Relaxed point defects in ZnCuAlS3 (C2221)

Each is one defect in a periodic cell, named by the atoms that it adds and removes. Nearby atoms may have rearranged, and its site needn't be the most stable one. Unless it was free, the lattice is the bulk crystal's, which may come from another functional.

P in place of one S atom (Al8Cu8PS23Zn8, charge +1), loosely relaxed in r2SCAN:
48
Lattice="-7.9442 -2.6745 5.3225 7.9442 2.6745 5.3225 0 10.6981 0" pbc="T T T"
S -0.016 4.099 1.336
S -0.003 9.4 1.311
Zn 1.449 2.718 2.643
Zn 1.42 8.025 2.641
Al -1.375 0.001 2.654
Al -1.425 5.355 2.665
Cu 3.927 5.366 2.693
S -2.626 9.378 3.935
S 5.3 12.066 3.923
S 0.007 1.302 3.984
S -2.671 4.039 3.964
S 0.01 6.631 3.987
S -5.295 6.689 4.034
S 5.309 6.702 3.973
S 2.68 9.424 3.979
S -5.27 1.301 4.084
S 2.669 4.042 4.068
Al -6.534 2.668 5.346
Zn -1.425 2.679 5.309
Cu 4.022 2.672 5.31
Al 1.411 5.345 5.324
Zn 6.533 5.325 5.333
Cu -3.95 5.378 5.336
Al -6.535 8.027 5.315
Zn -1.409 8.027 5.317
Cu 3.959 8.033 5.28
Al 1.413 10.723 5.304
Zn 6.491 10.697 5.317
Cu -3.915 -0.037 5.362
P -5.244 -1.308 6.634
S 2.684 1.308 6.596
S -5.272 3.991 6.613
S 2.66 6.661 6.613
S 0.024 9.417 6.641
S -2.64 1.356 6.721
S 5.287 3.986 6.722
S 0.025 4.06 6.656
S -2.582 6.627 6.703
S 5.261 9.342 6.699
Cu -3.991 8.019 7.837
Al -1.384 0.011 7.972
Zn 1.442 2.649 7.961
Al -1.358 5.313 8.014
Cu 3.902 5.337 8.004
Zn 1.428 8.026 7.986
Cu 3.918 10.701 8.005
S 0.002 1.284 9.288
S 0.02 6.626 9.323

P in place of one S atom (Al18Cu18PS53Zn18, charge -1), relaxed in r2SCAN:
108
Lattice="7.9442 8.0236 -5.3225 -7.9442 8.0236 5.3225 7.9442 -2.6745 10.6451" pbc="T T T"
Al 6.536 8.044 -2.667
S 5.293 6.707 -1.395
S 2.685 4.048 -1.306
S 7.95 9.298 -1.332
S 2.661 9.387 -1.288
Cu 3.987 2.677 0.005
Al 1.401 5.315 0.032
Zn 6.477 5.341 -0.005
Cu 4.032 8.041 -0.011
Al 9.331 8.024 -0.013
Al 1.407 10.684 0.004
Zn 6.508 10.707 -0.037
S 2.675 1.295 1.299
P 0.001 4.038 1.329
S 2.684 6.691 1.258
S 7.938 6.728 1.327
S 0.002 9.396 1.325
S 2.641 12.013 1.287
S 0.001 14.774 1.323
S 5.281 3.988 1.394
S 5.31 9.352 1.378
Zn 1.406 2.748 2.592
Al -1.395 5.315 2.627
Al 6.533 2.671 2.664
Zn 9.378 5.344 2.659
Cu 3.908 5.354 2.66
Zn 1.446 7.984 2.664
Al 6.541 8.021 2.653
Al -1.401 10.683 2.652
Cu 3.931 10.688 2.65
Zn 1.429 13.381 2.658
S 5.29 1.35 3.946
S 5.29 6.707 3.932
S -2.658 9.39 3.944
S 5.29 12.048 3.931
S -2.683 4.048 3.96
S 7.939 3.95 3.997
S -0.008 6.633 4.007
S 10.597 6.7 4.034
S 7.95 9.303 3.985
S 2.652 9.376 4.043
S -0.008 11.973 3.993
S 2.674 4.018 4.064
S -5.29 6.708 4.052
S 2.652 14.716 4.054
Cu 4.016 2.667 5.336
Al 9.343 2.664 5.332
Zn 6.492 5.349 5.32
Cu 11.947 5.333 5.3
Cu -3.947 5.357 5.342
Al 1.417 5.354 5.3
Al -6.532 8.048 5.322
Zn -1.444 8.009 5.306
Cu 4.01 8.02 5.322
Al 9.359 8.025 5.318
Al 1.399 10.691 5.319
Zn 6.502 10.691 5.312
Cu 4.015 13.362 5.326
S 2.647 1.304 6.595
S 10.595 3.99 6.591
S 0.012 4.068 6.643
S 2.656 6.668 6.606
S 7.953 6.741 6.644
S 10.61 9.341 6.592
S 2.651 12.008 6.6
S 5.298 -1.372 6.702
S 7.942 1.392 6.664
S 5.297 3.989 6.707
S 13.213 6.639 6.681
S -2.647 6.663 6.713
S 5.295 9.334 6.701
S -0.007 9.412 6.652
Cu 3.932 -0.013 7.966
Zn 9.388 0 8.018
Zn 1.452 2.679 7.975
Al 6.538 2.679 8.009
Cu 11.896 2.68 7.956
Al -1.395 5.337 7.973
Cu 3.937 5.344 7.977
Zn 9.385 5.339 7.992
Cu -4.006 8.005 7.996
Zn 1.441 8.021 7.983
Al 6.547 8.017 7.98
Cu 11.903 8.022 7.97
Cu 3.93 10.685 7.974
Zn 9.408 10.694 7.986
Al 6.562 13.371 7.987
S 5.273 1.344 9.239
S 5.293 12.045 9.243
S 7.934 -1.402 9.314
S 7.955 3.963 9.306
S -0.003 6.625 9.316
S 5.294 6.706 9.257
S 7.951 9.298 9.312
S 2.66 4.03 9.367
S 2.653 9.377 9.369
Cu 4.037 2.68 10.643
Al 1.411 5.347 10.645
Zn 6.492 5.312 10.634
Cu 4.017 8.021 10.646
Zn 6.512 10.707 10.636
Zn 6.534 0.075 10.715
Zn -1.44 8.027 10.655
S 2.643 6.678 11.92
S 5.265 4.015 12.046
S 0.009 4.052 11.967
S 5.309 9.338 12.015
Cu 3.914 5.368 13.312
